Relaxed structures from a DFT study of BH2 adsorbed on W(110)

They can include metastable forms and reference structures, such as a clean host or a free molecule. Learned potentials proposed many of the starting structures, and made any amorphous part.

A slab (BH2W64), relaxed in rev-vdW-DF2 with the first 32 atoms held:
67
Lattice="10.9878 0 0 -3.6626 10.3594 0 0 0 22.5" pbc="T T F"
W 0 0 6
W 2.747 0 6
W 5.494 0 6
W 8.241 0 6
W -0.916 2.59 6
W 1.831 2.59 6
W 4.578 2.59 6
W 7.325 2.59 6
W -1.831 5.18 6
W 0.916 5.18 6
W 3.663 5.18 6
W 6.41 5.18 6
W -2.747 7.769 6
W 0 7.769 6
W 2.747 7.769 6
W 5.494 7.769 6
W 0.916 1.295 8.243
W 3.663 1.295 8.243
W 6.41 1.295 8.243
W 9.156 1.295 8.243
W 0 3.885 8.243
W 2.747 3.885 8.243
W 5.494 3.885 8.243
W 8.241 3.885 8.243
W -0.916 6.475 8.243
W 1.831 6.475 8.243
W 4.578 6.475 8.243
W 7.325 6.475 8.243
W -1.831 9.064 8.243
W 0.916 9.064 8.243
W 3.663 9.064 8.243
W 6.41 9.064 8.243
W 0 0 10.486
W 5.494 0 10.485
W 8.236 0.006 10.496
W -0.91 2.589 10.492
W 1.838 2.585 10.489
W 4.586 2.587 10.495
W 7.332 2.6 10.476
W -1.831 5.18 10.495
W 0.918 5.175 10.492
W 3.663 5.18 10.486
W 6.407 5.185 10.492
W -0.007 7.76 10.476
W 2.74 7.772 10.496
W 5.486 7.775 10.489
W 8.235 7.77 10.492
W -0.911 10.353 10.496
W 9.175 1.298 12.648
W 5.491 3.903 12.648
W 1.834 6.456 12.648
W -1.849 9.061 12.648
W 0.933 1.29 12.657
W 3.662 1.295 12.672
W 6.429 1.323 12.702
W 0.005 3.881 12.659
W 2.757 3.87 12.657
W 8.246 3.892 12.654
W -0.921 6.467 12.654
W 4.568 6.489 12.657
W 7.32 6.478 12.659
W 0.895 9.036 12.702
W 3.663 9.064 12.673
W 6.392 9.069 12.657
B 5.495 0 14.14
H 6.118 0.887 14.755
H 1.206 9.477 14.76

A slab (BH2W64), relaxed in rev-vdW-DF2 with the first 32 atoms held:
67
Lattice="10.9878 0 0 -3.6626 10.3594 0 0 0 22.5" pbc="T T F"
W 0 0 6
W 2.747 0 6
W 5.494 0 6
W 8.241 0 6
W -0.916 2.59 6
W 1.831 2.59 6
W 4.578 2.59 6
W 7.325 2.59 6
W -1.831 5.18 6
W 0.916 5.18 6
W 3.663 5.18 6
W 6.41 5.18 6
W -2.747 7.769 6
W 0 7.769 6
W 2.747 7.769 6
W 5.494 7.769 6
W 0.916 1.295 8.243
W 3.663 1.295 8.243
W 6.41 1.295 8.243
W 9.156 1.295 8.243
W 0 3.885 8.243
W 2.747 3.885 8.243
W 5.494 3.885 8.243
W 8.241 3.885 8.243
W -0.916 6.475 8.243
W 1.831 6.475 8.243
W 4.578 6.475 8.243
W 7.325 6.475 8.243
W -1.831 9.064 8.243
W 0.916 9.064 8.243
W 3.663 9.064 8.243
W 6.41 9.064 8.243
W 5.491 0.002 10.492
W 8.234 0.007 10.493
W 10.985 0.002 10.494
W -0.916 2.593 10.486
W 1.838 2.583 10.494
W 4.573 2.595 10.487
W 7.319 2.595 10.499
W -1.826 5.177 10.488
W 0.927 5.175 10.495
W 3.672 5.188 10.493
W 6.426 5.191 10.464
W -2.744 7.773 10.495
W 0.005 7.763 10.488
W 2.745 7.772 10.486
W 5.492 7.771 10.493
W -0.917 10.341 10.469
W 0.895 1.289 12.643
W 4.571 6.49 12.648
W 7.321 6.468 12.649
W -1.831 9.054 12.646
W 3.651 1.265 12.665
W 6.436 1.301 12.68
W 9.153 1.302 12.657
W 0.004 3.883 12.666
W 2.715 3.926 12.728
W 5.538 3.906 12.669
W 8.259 3.888 12.665
W -0.916 6.47 12.657
W 1.825 6.488 12.667
W 0.923 9.04 12.652
W 3.657 9.08 12.658
W 6.412 9.062 12.661
B 4.117 2.848 14.111
H 4.009 1.69 14.623
H 3.277 3.658 14.644

A slab (BH2W64), relaxed in rev-vdW-DF2 with the first 32 atoms held:
67
Lattice="10.9878 0 0 -3.6626 10.3594 0 0 0 22.5" pbc="T T F"
W 0 0 6
W 2.747 0 6
W 5.494 0 6
W 8.241 0 6
W -0.916 2.59 6
W 1.831 2.59 6
W 4.578 2.59 6
W 7.325 2.59 6
W -1.831 5.18 6
W 0.916 5.18 6
W 3.663 5.18 6
W 6.41 5.18 6
W -2.747 7.769 6
W 0 7.769 6
W 2.747 7.769 6
W 5.494 7.769 6
W 0.916 1.295 8.243
W 3.663 1.295 8.243
W 6.41 1.295 8.243
W 9.156 1.295 8.243
W 0 3.885 8.243
W 2.747 3.885 8.243
W 5.494 3.885 8.243
W 8.241 3.885 8.243
W -0.916 6.475 8.243
W 1.831 6.475 8.243
W 4.578 6.475 8.243
W 7.325 6.475 8.243
W -1.831 9.064 8.243
W 0.916 9.064 8.243
W 3.663 9.064 8.243
W 6.41 9.064 8.243
W 2.741 0.014 10.477
W 5.494 -0.001 10.494
W -0.912 2.587 10.488
W 1.828 2.593 10.486
W 4.58 2.589 10.494
W 7.326 2.59 10.494
W 0.908 5.185 10.494
W 3.658 5.182 10.487
W 6.395 5.181 10.477
W 9.15 5.171 10.486
W -2.736 7.762 10.498
W 0.006 7.779 10.486
W 2.751 7.767 10.488
W 5.497 7.767 10.489
W -3.659 10.357 10.49
W 4.583 10.356 10.491
W 8.252 3.861 12.648
W 0.942 9.062 12.648
W 0.915 1.305 12.659
W 3.656 1.293 12.65
W 6.405 1.299 12.664
W 9.162 1.288 12.655
W 0.004 3.881 12.661
W 2.749 3.884 12.655
W 5.494 3.892 12.65
W 7.295 6.446 12.664
W -0.897 6.462 12.74
W 1.837 6.472 12.661
W 4.568 6.472 12.659
W -1.813 9.102 12.664
W 3.671 9.062 12.655
W 6.407 9.066 12.662
B -2.205 7.387 14.245
H -1.16 6.649 14.576
H -2.696 7.735 15.289
